Relaxed structures from a DFT study of gaseous AlMe2(NEtMe); name: (ethylmethylamido)dimethylaluminium

They can include metastable forms and fragments. An ion may have rearranged or come apart. Learned potentials proposed many of the starting structures.

The neutral form of AlMe2(NEtMe) (1 Al, 5 C, 14 H and 1 N atoms, singlet), relaxed in ωB97X-D3(BJ):
21
pbc="F F F"
Al 0.531 1.063 0.46
C 0.296 2.896 -0.181
H -0.764 3.12 -0.393
H 0.65 3.641 0.55
H 0.847 3.07 -1.121
C 1.334 0.589 2.178
H 1.548 1.476 2.797
H 0.678 -0.076 2.767
H 2.287 0.048 2.042
C -1.217 -2.345 0.128
C 0.109 -1.668 -0.223
N -0.014 -0.265 -0.594
C -0.624 -0.053 -1.894
H -1.701 -1.83 0.974
H -1.056 -3.398 0.412
H -1.919 -2.334 -0.72
H 0.786 -1.744 0.644
H 0.599 -2.228 -1.045
H -1.673 -0.398 -1.939
H -0.069 -0.583 -2.693
H -0.624 1.019 -2.147

The cation of AlMe2(NEtMe) (1 Al, 5 C, 14 H and 1 N atoms, charge +1, doublet), relaxed in ωB97X-D3(BJ):
21
pbc="F F F"
Al -0.9 0.638 0.121
C -1.306 0.852 1.989
H -0.777 0.134 2.636
H -1.014 1.864 2.321
H -2.387 0.753 2.177
C -1.764 0.959 -1.567
H -1.292 0.433 -2.412
H -2.826 0.663 -1.528
H -1.745 2.038 -1.8
C -0.04 -2.084 -0.058
C 1.221 -1.27 -0.314
N 0.966 0.142 -0.128
C 2.099 1.029 -0.121
H -0.371 -1.998 0.99
H -0.86 -1.782 -0.739
H 0.132 -3.151 -0.255
H 1.589 -1.402 -1.351
H 2.057 -1.574 0.342
H 2.814 0.758 -0.915
H 2.624 0.921 0.848
H 1.783 2.075 -0.234

The anion of AlMe2(NEtMe) (1 Al, 5 C, 14 H and 1 N atoms, charge -1, doublet), relaxed in ωB97X-D3(BJ):
21
pbc="F F F"
Al 0.761 1.187 0.494
C 0.074 2.837 -0.415
H -1.017 2.748 -0.59
H 0.239 3.725 0.222
H 0.553 3.045 -1.388
C 0.078 0.983 2.368
H 0.282 1.895 2.958
H -1.021 0.832 2.353
H 0.524 0.136 2.917
C -0.871 -2.463 -0.024
C 0.423 -1.639 0.06
N 0.319 -0.314 -0.501
C 0.327 -0.304 -1.941
H -1.682 -1.946 0.514
H -0.737 -3.466 0.422
H -1.196 -2.603 -1.069
H 0.709 -1.556 1.123
H 1.242 -2.218 -0.429
H -0.556 -0.809 -2.39
H 1.228 -0.804 -2.369
H 0.322 0.733 -2.314
